Relaxed crystal structures

Li4Ca(BO3)2 (Pnnm), relaxed in r2SCAN:
{"group": "Pnnm", "cell": {"a": 8.053, "b": 9.211, "c": 3.465}, "sites": [["Li", "4g", 0.1689, 0.4521, 0], ["Li", "4g", 0.4855, 0.8019, 0], ["Ca", "2a", 0, 0, 0], ["B", "4g", 0.2275, 0.7097, 0], ["O", "4g", 0.071, 0.6499, 0], ["O", "4g", 0.2527, 0.8584, 0], ["O", "4g", 0.3648, 0.6188, 0]]}

LiCaBO3 (P-6), relaxed in r2SCAN:
{"group": "P-6", "cell": {"a": 8.192, "c": 3.425}, "sites": [["Li", "3k", 0.3365, 0.2867, 0.5], ["Ca", "3j", 0.317, 0.9594, 0], ["B", "1a", 0, 0, 0], ["B", "1d", "1/3", "2/3", 0.5], ["B", "1f", "2/3", "1/3", 0.5], ["O", "3j", 0.1824, 0.1514, 0], ["O", "3k", 0.6467, 0.491, 0.5], ["O", "3k", 0.2657, 0.476, 0.5]]}

LiMgBO3 (P-6), relaxed in r2SCAN:
{"group": "P-6", "cell": {"a": 8.044, "c": 3.027}, "sites": [["Li", "3k", 0.3021, 0.2798, 0.5], ["Mg", "3j", 0.3604, 0.9869, 0], ["B", "1a", 0, 0, 0], ["B", "1d", "1/3", "2/3", 0.5], ["B", "1f", "2/3", "1/3", 0.5], ["O", "3j", 0.1981, 0.107, 0], ["O", "3k", 0.5871, 0.4502, 0.5], ["O", "3k", 0.2178, 0.4694, 0.5]]}

LiCaBO3 (P-62m), relaxed in r2SCAN:
{"group": "P-62m", "cell": {"a": 8.343, "c": 3.456}, "sites": [["Li", "3g", 0.7135, 0, 0.5], ["Ca", "3f", 0.3329, 0, 0], ["B", "1a", 0, 0, 0], ["B", "2d", "1/3", "2/3", 0.5], ["O", "3f", 0.8351, 0, 0], ["O", "6k", 0.4774, 0.2151, 0.5]]}

LiBO2 (R-3), relaxed in r2SCAN:
{"group": "R-3", "cell": {"a": 12.304, "c": 5.347}, "sites": [["Li", "18f", 0.1463, 0.9945, 0.1777], ["B", "18f", 0.2582, 0.0104, 0.6753], ["O", "18f", 0.1593, -0.0087, 0.8064], ["O", "18f", 0.2519, 0.9682, 0.4293]]}

LiCaBO3 (P63/m), relaxed in r2SCAN:
{"group": "P6_3/m", "cell": {"a": 4.972, "c": 6.375}, "sites": [["Ca", "2b", 0, 0, 0], ["Li", "2c", "1/3", "2/3", 0.25], ["B", "2d", "2/3", "1/3", 0.25], ["O", "6h", 0.3801, 0.3158, 0.25]]}

LiCaBO3 (P-6c2), relaxed in r2SCAN:
{"group": "P-6c2", "cell": {"a": 4.952, "c": 6.419}, "sites": [["Ca", "2a", 0, 0, 0], ["Li", "2d", "1/3", "2/3", 0.25], ["B", "2f", "2/3", "1/3", 0.25], ["O", "6k", 0.3796, 0.3175, 0.25]]}

Li6Ca3(BO3)4 (P312), relaxed in r2SCAN:
{"group": "P312", "cell": {"a": 4.9, "c": 12.339}, "sites": [["Li", "1a", 0, 0, 0], ["Li", "1c", "1/3", "2/3", 0], ["Li", "2h", "1/3", "2/3", 0.1695], ["Li", "2h", "1/3", "2/3", 0.3818], ["Ca", "2g", 0, 0, 0.235], ["Ca", "1b", 0, 0, 0.5], ["B", "2i", "2/3", "1/3", 0.1155], ["B", "2i", "2/3", "1/3", 0.3699], ["O", "6l", 0.3881, 0.3437, 0.117], ["O", "6l", 0.3791, 0.0573, 0.3703]]}

Li4Ca2O(BO3)2 (C2/m), relaxed in r2SCAN:
{"group": "C2/m", "cell": {"a": 10.544, "b": 3.34, "c": 9.151, "beta": 94.4}, "sites": [["Li", "4i", 0.1748, 0, 0.0332], ["Li", "4i", 0.1516, 0, 0.4823], ["Ca", "4i", 0.5013, 0, 0.1886], ["B", "4i", 0.7669, 0, 0.2743], ["O", "2a", 0, 0, 0], ["O", "4i", 0.7234, 0, 0.1278], ["O", "4i", 0.6773, 0, 0.377], ["O", "4i", 0.8952, 0, 0.3159]]}

Li4Ca3O2(BO3)2 (C2/m), relaxed in r2SCAN:
{"group": "C2/m", "cell": {"a": 10.025, "b": 3.388, "c": 11.105, "beta": 99.82}, "sites": [["Li", "4i", 0.0579, 0, 0.0968], ["Li", "4i", 0.6825, 0, 0.0299], ["Ca", "4i", 0.3846, 0, 0.2184], ["Ca", "2c", 0, 0, 0.5], ["B", "4i", 0.6685, 0, 0.3054], ["O", "4i", 0.8709, 0, 0.0606], ["O", "4i", 0.6154, 0, 0.1795], ["O", "4i", 0.574, 0, 0.3821], ["O", "4i", 0.8065, 0, 0.3393]]}

Li10Ca3O5(BO3)2 (C2/m), relaxed in r2SCAN:
{"group": "C2/m", "cell": {"a": 10.212, "b": 3.343, "c": 15.069, "beta": 90.2}, "sites": [["Li", "4i", 0.631, 0, 0.2075], ["Li", "4i", 0.2725, 0, 0.1601], ["Li", "4i", 0.9134, 0, 0.1151], ["Li", "4i", 0.5446, 0, 0.0686], ["Li", "4i", 0.183, 0, 0.0228], ["Ca", "4i", 0.9379, 0, 0.2968], ["Ca", "2d", 0, 0.5, 0.5], ["B", "4i", 0.2044, 0, 0.3589], ["O", "2a", 0, 0, 0], ["O", "4i", 0.7272, 0, 0.0926], ["O", "4i", 0.4511, 0, 0.1832], ["O", "4i", 0.1749, 0, 0.2676], ["O", "4i", 0.0968, 0, 0.4143], ["O", "4i", 0.3339, 0, 0.3838]]}

Li2CaB2O5 (P21/m), relaxed in r2SCAN:
{"group": "P2_1/m", "cell": {"a": 5.072, "b": 6.411, "c": 7.262, "beta": 110.69}, "sites": [["Ca", "2a", 0, 0, 0], ["Li", "2e", 0.1991, 0.25, 0.4164], ["Li", "2e", 0.4052, 0.25, 0.823], ["B", "2e", 0.6027, 0.25, 0.2269], ["B", "2e", 0.7791, 0.25, 0.6041], ["O", "2e", 0.3225, 0.25, 0.1967], ["O", "2e", 0.7016, 0.25, 0.0733], ["O", "2e", 0.8143, 0.25, 0.4169], ["O", "2e", 0.5265, 0.25, 0.6211], ["O", "2e", 0.0232, 0.25, 0.7664]]}

Li3BO3 (P63/m), relaxed in r2SCAN:
{"group": "P6_3/m", "cell": {"a": 7.236, "c": 3.261}, "sites": [["Li", "6h", 0.3637, 0.3661, 0.25], ["B", "2d", "2/3", "1/3", 0.25], ["O", "6h", 0.4618, 0.1597, 0.25]]}

LiCaBO3 (P-6), relaxed in r2SCAN:
{"group": "P-6", "cell": {"a": 9.683, "c": 3.334}, "sites": [["Li", "3k", 0.3107, 0.1561, 0.5], ["Li", "1d", "1/3", "2/3", 0.5], ["Ca", "3j", 0.1531, 0.8168, 0], ["Ca", "1e", "2/3", "1/3", 0], ["B", "1a", 0, 0, 0], ["B", "3k", 0.4912, 0.0023, 0.5], ["O", "3j", 0.1646, 0.0681, 0], ["O", "3k", 0.5002, 0.1474, 0.5], ["O", "3k", 0.3421, 0.8635, 0.5], ["O", "3k", 0.627, 0.9894, 0.5]]}
